Relaxed structures: I4/mcm Pt3Ge(101) on P63/mmc Ru(0001)

1 cell of Pt3Ge(101) on 4 of Ru(0001), with [010] along [11-20]; the film is strained by −2.2% and −3.6% in the plane and +4.5% along its normal. The learned potential PET-MAD placed the film on the substrate, for up to three pairs of terminations. DFT then relaxed up to 6 Å on each side of the interface, with the rest of the substrate held and the rest of the film rigid, and the same atoms of each slab alone.

The interface (6 Ge, 18 Pt and 24 Ru atoms), relaxed in r2SCAN+rVV10:
48
Lattice="5.3983 0 0 -2.6992 4.6751 0 0 0 38.4" pbc="T T F"
Ru 0.001 1.557 6.751
Ru 2.7 1.557 6.751
Ru -1.349 3.895 6.751
Ru 1.35 3.895 6.751
Ru 1.35 0.779 8.803
Ru 4.049 0.779 8.803
Ru 0 3.117 8.803
Ru 2.699 3.117 8.803
Ru -0.001 1.557 10.955
Ru 2.699 1.557 10.955
Ru -1.35 3.895 10.955
Ru 1.349 3.895 10.955
Ru 1.336 0.792 13.095
Ru 4.047 0.783 13.087
Ru -0.011 3.12 13.089
Ru 2.689 3.125 13.08
Ru -0.003 1.566 15.228
Ru 2.708 1.575 15.207
Ru -1.366 3.905 15.207
Ru 1.348 3.885 15.204
Ru 2.682 3.128 17.247
Ru 4.02 0.75 17.277
Ru 1.38 0.8 17.262
Ru -0.031 3.165 17.3
Ge -0.027 1.56 19.356
Pt 2.793 1.577 19.553
Pt -1.516 4.065 19.55
Pt 1.209 3.756 19.693
Pt -0.837 2.284 21.643
Ge 0.313 4.407 22.006
Pt 1.835 1.834 22.136
Pt 2.786 4.423 22.065
Pt 3.929 0.93 24.156
Pt 0.241 3.034 24.229
Ge 2.766 3.036 24.214
Pt 1.243 0.496 24.592
Pt 1.897 3.917 26.376
Pt 2.876 1.378 26.749
Ge 0.367 1.358 26.79
Pt -0.786 3.468 26.841
Pt 1.282 2.62 28.806
Pt 0.301 0.028 28.905
Ge 2.758 0.014 29.002
Pt 3.936 2.128 29.309
Pt 1.98 0.95 31.172
Pt 0.226 3.065 31.314
Pt 4.723 0.421 31.459
Ge 3.206 3.021 31.654

The strained slab of I4/mcm Pt3Ge(101) alone (6 Ge and 18 Pt atoms), relaxed in r2SCAN+rVV10:
24
Lattice="5.3983 0 0 -2.6992 4.6751 0 0 0 25.6" pbc="T T F"
Ge -0.04 1.321 6.666
Pt -1.537 3.941 6.843
Pt 2.958 1.304 6.978
Pt 1.19 3.377 7.061
Pt -0.842 2.362 9.06
Ge 0.334 4.497 9.128
Pt 2.795 4.452 9.378
Pt 1.804 1.883 9.5
Pt 3.913 0.917 11.439
Ge 2.77 3.05 11.518
Pt 0.222 3.041 11.589
Pt 1.236 0.509 11.9
Pt 1.891 3.93 13.684
Ge 0.361 1.372 14.098
Pt 2.869 1.392 14.057
Pt -0.792 3.482 14.149
Pt 1.276 2.634 16.114
Pt 0.295 0.041 16.213
Ge 2.752 0.028 16.311
Pt 3.93 2.141 16.617
Pt 1.974 0.964 18.48
Pt 0.22 3.078 18.622
Pt 4.717 0.435 18.767
Ge 3.2 3.035 18.962
